Relaxed structures: amorphous Ta45Si40Y15 oxynitride with 40% N

A learned potential made each cell by melting and quenching, and set its density. DFT then relaxed only the atoms.

A cell of the glass (N21O31Si12Ta13Y4), relaxed in r2SCAN:
81
Lattice="10.3588 0 0 0 10.3588 0 0 0 10.3588" pbc="T T T"
N 4.065 8.098 0.034
Ta 3.269 2.216 0.345
O 9.287 2.95 0.534
O 7.81 0.788 0.759
O 2.222 6.527 0.788
O 6.466 7.325 0.9
N 9.905 5.38 0.987
O 7.317 4.495 1.526
Si 3.287 7.562 1.472
Si 8.87 4.18 1.587
Ta 6.117 1.066 1.683
N 4.753 2.623 1.773
Y 0.148 7.433 1.788
N 2.433 1.7 2.184
O 2.366 8.674 2.215
O 0.027 10.047 2.244
Si 6.774 8.069 2.313
N 6.209 9.666 2.346
O 8.42 8.04 2.439
O 4.05 6.833 2.691
Y 5.62 4.828 2.783
Ta 1.728 0.019 2.876
N 7.171 1.832 3.143
Si 3.671 2.495 3.135
O 9.371 3.64 3.06
Y 8.477 10.231 3.205
N 3.519 4.062 3.648
N 6.296 7.173 3.662
O 0.147 6.629 3.934
Si 4.706 7.317 4.228
Ta 8.155 2.95 4.344
N 4.313 1.493 4.369
O 7.148 4.57 4.371
N 1.583 0.02 4.715
Y 8.197 6.691 4.765
N 4.016 8.65 4.931
O 9.158 8.82 4.899
O 9.113 1.148 4.995
O 4.434 5.977 5.133
Si 3.363 4.714 5.16
Si 0.856 6.531 5.392
O 1.881 5.289 5.539
Ta 4.895 1.894 6.029
O 9.121 3.564 5.99
O 1.505 7.894 5.956
Ta 2.742 9.427 5.978
O 6.804 2.312 6.082
Ta 9.513 10.057 6.203
N 4.009 3.642 6.43
O 9.883 6.361 6.412
N 7.077 7.373 6.755
O 7.646 10.188 6.786
N 4.182 0.436 7.144
O 0.773 0.164 7.19
Ta 8.017 3.263 7.442
N 6.647 4.592 7.541
Si 7.444 8.805 7.648
Si 7.033 6.189 7.928
N 9.248 8.66 7.903
Si 9.7 6.996 7.965
Ta 4.629 4.565 8.082
N 2.671 8.869 8.143
N 3.382 5.931 8.215
O 9.561 3.836 8.505
O 8.447 6.253 8.732
O 7.796 1.924 8.806
N 0.667 6.292 8.805
N 6.129 8.975 8.85
Ta 4.243 10.005 8.882
O 5.82 6.301 9.071
Ta 1.035 10.046 9.066
Ta 2.407 7.191 9.166
O 4.352 3.366 9.433
O 10.02 0.82 9.679
N 2.56 0.643 9.759
Ta 0.337 4.602 9.79
Si 5.666 7.72 9.918
Si 8.717 1.639 10.106
O 1.84 3.502 10.24
O 0.866 8.576 10.201
O 4.95 0.87 10.294

A cell of the glass (N21O31Si12Ta13Y4), relaxed in r2SCAN:
81
Lattice="10.3588 0 0 0 10.3588 0 0 0 10.3588" pbc="T T T"
Ta 3.477 1.573 0.159
N 2.087 3.049 0.152
O 3.478 7.192 0.235
O 9.517 9.815 0.153
Ta 6.787 2.804 0.332
N 7.359 0.923 0.388
Si 0.804 9.554 0.437
Si 0.643 2.155 0.482
O 8.468 7.064 0.637
N 1.482 0.712 0.664
N 1.199 5.586 0.796
N 5.021 2.78 0.869
Y 7.63 8.947 1.466
Ta 2.301 6.85 1.605
Y 9.351 5.193 1.73
O 7.319 4.035 1.75
N 0.975 8.462 1.762
O 10.276 2.761 1.871
O 3.934 0.612 1.999
O 6.202 7.699 2.64
Y 5.411 4.448 2.679
O 3.391 5.543 2.663
O 8.943 9.522 3.237
O 9.423 6.795 3.363
O 8.399 1.774 3.511
Si 9.807 2.612 3.464
Ta 0.36 8.197 3.598
O 6.493 10.331 3.564
Ta 4.634 0.725 3.678
N 4.967 2.616 3.821
O 9.521 4.166 3.77
N 1.91 7.071 3.841
Si 8.058 0.291 4.038
O 0.441 1.805 4.435
Si 2.973 5.778 4.396
Ta 5.622 7.767 4.393
N 4.73 6.026 4.719
N 4.182 9.051 4.786
O 1.266 9.495 4.794
N 2.656 4.178 4.957
N 3.319 1.328 5.126
Si 3.865 2.959 5.114
O 6.889 4.773 5.171
Y 8.857 5.659 5.299
N 7.115 7.77 5.58
N 8.233 0.123 5.719
Ta 1.593 1.096 5.873
O 9.836 7.795 5.883
Ta 2.67 8.407 5.879
Si 5.537 5.078 5.991
O 2.467 6.388 6.065
N 4.756 3.587 6.493
O 0.033 4.644 6.538
Ta 8.385 8.661 6.617
Ta 1.899 4.439 6.909
Si 7.814 1.192 6.966
N 1.724 2.569 7.046
O 8.641 2.574 6.974
O 6.206 1.386 7.059
N 2.014 9.928 7.092
O 5.424 5.982 7.324
O 8.252 5.38 7.658
Si 5.354 2.604 7.794
N 3.559 8.101 7.792
O 8.365 0.255 8.218
Ta 9.303 3.868 8.248
O 8.008 7.99 8.356
Si 2.678 9.346 8.572
N 2.987 5.112 8.688
O 4.158 2.135 8.752
O 6.521 3.246 8.785
O 0.628 4.522 8.826
Ta 4.299 6.559 8.792
Ta 7.687 6.386 9.376
O 1.389 8.825 9.463
N 9.733 2.157 9.622
O 3.592 10.215 9.602
Si 8.749 0.759 9.777
Si 1.876 4.616 9.906
O 8.534 4.594 9.946
N 5.932 6.435 9.896

A cell of the glass (N20O32Si11Ta13Y5), relaxed in r2SCAN:
81
Lattice="10.3676 0 0 0 10.3676 0 0 0 10.3676" pbc="T T T"
Ta 1.607 1.3 0.048
O 7.606 1.347 0.076
O 10.025 1.589 0.067
Si 0.294 5.602 0.077
O 5.418 2.63 0.317
N 3.431 7.823 0.254
O 3.507 0.42 0.448
Ta 5.523 4.517 0.35
O 9.066 9.475 0.447
Y 8.535 3.512 0.658
N 1.334 9.737 0.715
N 5.731 6.661 0.838
Si 0.032 8.644 0.892
Si 2.957 9.299 0.958
O 1.692 2.507 1.499
N 3.773 4.757 1.542
Y 5.846 0.771 1.643
N 10.334 4.979 1.595
O 6.95 4.574 1.763
Ta 3.737 6.66 1.933
N 10.153 8.073 2.437
Ta 6.799 6.629 2.516
O 7.1 8.434 2.519
O 3.515 8.976 2.523
O 4.272 2.24 2.655
Ta 2.938 3.371 2.684
O 2.043 6.57 2.682
Ta 0.027 6.283 3.022
O 7.261 0.845 3.391
O 8.458 6.194 3.364
O 10.106 0.746 3.537
N 5.135 6.52 3.571
Y 8.753 9.452 3.699
O 4.956 0.17 3.891
O 2.371 0.43 3.905
Si 3.554 9.701 4.065
O 1.37 2.834 4.227
Si 1.003 1.194 4.358
O 5.865 3.906 4.406
N 3.227 4.588 4.381
Si 4.826 5.158 4.563
Si 6.354 0.468 4.697
N 0.23 5.814 5.008
O 6.911 9.452 5.326
N 3.685 8.721 5.401
Ta 1.718 4.496 5.558
N 9.731 8.587 5.714
O 6.329 1.619 5.847
N 0.852 0.789 6.041
Si 9.546 6.884 5.957
O 5.205 5.469 6.133
O 7.939 6.604 6.153
Y 5.867 7.659 6.209
Ta 6.124 3.487 6.306
N 2.046 3.126 6.957
N 7.742 4.081 7.037
N 2.421 5.683 7.013
Si 3.278 9.221 6.964
Ta 0.056 9.718 7.067
Si 2.028 1.438 7.178
N 3.459 0.526 7.282
N 9.951 6.498 7.607
N 1.685 8.689 7.573
O 4.854 3.157 7.674
O 4.415 8.346 7.851
Ta 8.05 5.597 8.114
Ta 1.365 6.794 8.164
Ta 2.993 4.239 8.442
O 6.707 7.017 8.401
O 9.066 10.344 8.386
O 1.19 0.959 8.532
Y 4.834 1.224 8.939
O 4.468 5.196 9.216
O 2.901 2.572 9.48
O 7.063 4.541 9.548
N 1.674 5.265 9.509
O 9.375 5.014 9.591
Ta 5.279 7.929 9.667
Si 8.873 0.472 9.939
N 5.738 9.628 10.103
O 0.293 7.299 10.231

A cell of the glass (N21O31Si12Ta13Y4), relaxed in r2SCAN:
81
Lattice="10.3588 0 0 0 10.3588 0 0 0 10.3588" pbc="T T T"
O 1.113 0.815 0.02
O 7.187 6.114 0.16
O 3.662 3.033 0.336
O 6.095 3.549 0.34
O 9.88 8.099 0.311
Si 10.029 4.582 0.522
Si 2.568 4.199 0.576
O 7.114 8.705 0.552
N 1.008 3.489 0.896
Si 7.043 4.687 0.987
Si 0.814 7.359 0.954
O 7.38 0.937 1.329
Si 1.107 1.815 1.287
O 0.299 5.878 1.329
N 8.578 3.979 1.356
O 3.195 5.327 1.595
Y 9.002 9.635 1.713
Ta 6.622 7.28 1.847
Y 4.9 1.896 1.852
O 10.047 1.352 2.07
N 6.165 5.373 2.285
O 2.343 1.706 2.396
O 1.141 8.14 2.377
Ta 8.544 2.477 2.687
N 4.984 7.644 2.799
O 8.087 7.665 2.895
O 5.068 0.072 3.214
O 4.125 3.566 3.18
Ta 4.323 5.525 3.169
O 6.708 2.202 3.39
Si 4.604 8.952 3.798
Si 1.835 7.926 3.887
N 8.224 10.146 4.004
O 3.02 9.059 4.057
Ta 2.616 2.604 4.226
N 9.252 3.209 4.182
N 2.686 6.453 4.155
Ta 6.65 0.555 4.445
O 1.62 4.053 4.622
O 5.289 5.381 4.981
O 8.13 5.506 5.097
Y 8.473 7.842 5.142
N 0.588 7.994 5.087
O 5.716 8.983 5.109
N 2.088 1.122 5.268
Si 9.115 4.22 5.498
O 4.007 2.936 5.568
Ta 1.678 5.78 5.805
O 6.694 1.447 6.1
Ta 6.533 5.203 6.348
N 0.004 4.879 6.465
Si 0.608 8.497 6.779
N 8.234 3.626 6.925
N 6.774 6.971 6.932
Ta 2.666 0.773 6.988
Si 3.957 3.732 6.968
N 3.003 5.131 6.99
N 4.044 9.864 6.973
Si 7.752 1.964 7.239
O 9.399 8.219 7.2
O 8.92 0.864 7.259
Ta 5.396 8.556 7.257
N 1.553 7.204 7.356
N 1.129 9.997 7.522
N 5.466 4.077 7.682
O 3.51 2.415 7.971
Si 9.831 4.1 7.955
N 0.231 2.622 8.336
O 4.424 7.415 8.438
O 6.633 9.313 8.39
Ta 10.306 0.819 8.669
N 6.938 1.852 8.726
Ta 2.745 6.562 8.65
Y 8.443 7.373 9.083
Ta 5.184 2.629 9.227
N 9.592 5.119 9.292
O 2.42 4.908 9.498
O 8.904 0.052 9.791
Ta 6.851 0.276 9.947
N 5.041 0.898 10.157
O 2.034 7.426 10.233

A cell of the glass (N21O31Si12Ta13Y4), relaxed in r2SCAN:
81
Lattice="10.3588 0 0 0 10.3588 0 0 0 10.3588" pbc="T T T"
O 2.253 8.138 0.018
O 10.142 7.38 0.135
N 5.25 4.197 0.191
Ta 8.683 1.412 0.486
Ta 8.086 7.84 0.477
Ta 3.404 0.892 0.561
Y 0.388 5.074 0.639
Si 4.029 5.438 0.584
O 6.896 2.081 0.669
N 10.022 2.811 0.861
N 8.733 9.836 0.872
N 8.2 5.872 1.246
Si 5.743 3.006 1.306
N 4.142 9.408 1.328
O 1.786 0.757 1.36
O 4.457 2.024 1.646
N 6.834 8.393 1.839
N 3.865 5.71 2.373
Si 5.413 9.074 2.401
O 1.614 3.691 2.549
N 8.704 1.405 2.739
O 6.315 3.659 2.714
O 0.929 6.11 2.682
Ta 10.217 2.591 2.776
Ta 7.679 5.15 2.838
Ta 8.156 9.916 2.775
Y 1.619 9.822 3.113
O 6.033 0.036 3.172
N 9.81 9.103 3.449
N 9.382 4.233 3.458
O 6.358 6.261 3.564
Ta 2.504 4.863 3.719
Si 4.784 6.496 3.661
O 4.702 8.159 3.65
Si 10.275 5.638 3.883
O 0.996 1.467 4.025
O 8.94 6.594 4.08
O 3.205 0.07 4.406
O 3.189 3.199 4.527
Si 9.029 8.185 4.627
O 7.565 8.863 4.711
N 4.063 5.744 5.027
Y 5.439 3.169 5.094
N 1.063 5.459 5.111
Y 5.538 9.981 5.289
O 6.823 1.534 5.51
Ta 2.386 1.592 5.493
O 6.786 4.655 5.738
O 9.977 8.029 5.932
N 4.204 1.379 6.324
O 1.494 0.027 6.436
O 8.986 0.095 6.785
Si 4.094 5.753 6.761
O 1.847 2.73 6.932
O 9 5.701 6.895
Si 7.716 4.724 7.053
Ta 0.527 5.959 7.051
O 8.326 3.204 7.193
Ta 0.142 9.46 7.232
Ta 7.632 1.434 7.313
O 2.529 5.698 7.272
O 5.053 6.959 7.365
O 6.189 10.286 7.493
N 4.348 4.295 7.731
N 0.827 7.62 7.989
Ta 4.68 1.038 8.1
N 6.075 2.348 8.39
Ta 2.531 3.865 8.516
O 0.619 4.673 8.476
N 6.772 5.176 8.456
Si 5.98 6.746 8.781
Si 5.655 3.944 8.85
O 8.586 1.272 9.01
O 0.427 9.734 9.14
N 7.183 7.813 9.237
N 3.3 2.022 9.3
O 3.984 9.786 9.274
Si 0.842 8.194 9.577
N 4.657 6.884 10.052
N 2.579 4.844 10.228
Si 3.869 8.425 10.284

A cell of the glass (N20O30Si10Ta13Y5), relaxed in r2SCAN:
78
Lattice="10.2372 0 0 0 10.2372 0 0 0 10.2372" pbc="T T T"
Ta 5.404 0.442 0.044
N 3.387 6.346 0.099
Ta 0.549 8.652 0.397
O 0.408 2.012 0.463
N 2.018 4.262 0.546
O 4.876 4.216 0.903
O 5.772 7.245 0.936
N 7.088 9.567 0.986
Si 3.45 5.002 1.178
Si 0.938 3.252 1.351
Ta 9.762 6.036 1.524
N 9.109 7.891 1.682
Y 6.981 3.685 1.825
O 9.722 3.983 1.767
O 5.579 1.15 1.943
O 7.805 5.711 1.859
O 1.596 9.242 1.934
Ta 7.216 7.703 2.188
Si 7.026 0.379 2.422
O 8.008 1.67 2.704
O 1.524 2.642 2.759
O 0.841 6.235 2.793
N 3.261 5.126 2.876
Y 3.82 2.845 3.492
N 7.06 9.344 3.528
Si 1.781 9.52 3.555
N 5.826 4.157 3.849
O 3.179 0.141 3.937
Y 9.964 2.039 3.981
N 6.727 6.862 4.108
O 0.567 0.11 4.184
Ta 2.316 6.105 4.156
O 1.923 8.059 4.338
Si 5.629 5.662 4.72
N 5.573 1.616 4.929
N 4.098 6.426 5.191
N 8.517 3.564 5.35
O 0.861 5.432 5.294
Ta 7.164 8.387 5.324
O 3.075 3.445 5.391
Ta 4.366 0.288 5.52
Ta 6.597 3.215 5.474
O 8.922 8.774 5.936
O 0.674 2.81 5.958
N 5.387 8.995 6.086
O 5.892 4.876 6.229
Ta 9.939 4.451 6.389
O 7.024 7.092 6.791
Y 0.649 8.207 6.829
O 2.899 9.117 6.785
Ta 4.039 7.464 6.864
N 3.604 1.303 6.999
Ta 2.401 2.866 7.073
O 9.401 6.245 7.304
O 6.583 2.768 7.477
N 2.342 6.719 7.573
O 0.832 4.224 8.01
Si 7.942 6.677 8.043
O 3.351 4.098 8.18
N 1.36 1.341 8.299
Ta 2.87 0.122 8.529
O 8.986 2.156 8.54
O 5.024 6.908 8.461
Si 7.373 2.003 8.682
Y 5.512 4.418 8.788
N 6.891 0.386 8.881
O 7.419 5.427 8.882
O 8.071 8.029 8.998
Ta 1.863 5.624 9.12
N 1.588 8.977 9.103
Si 10.214 1.341 9.297
O 3.927 1.427 9.684
Si 7.94 9.508 9.7
N 4.375 9.143 9.783
N 9.547 10.063 9.836
O 6.748 2.761 9.99
Si 4.636 7.466 10.014
N 0.416 6.64 10.093
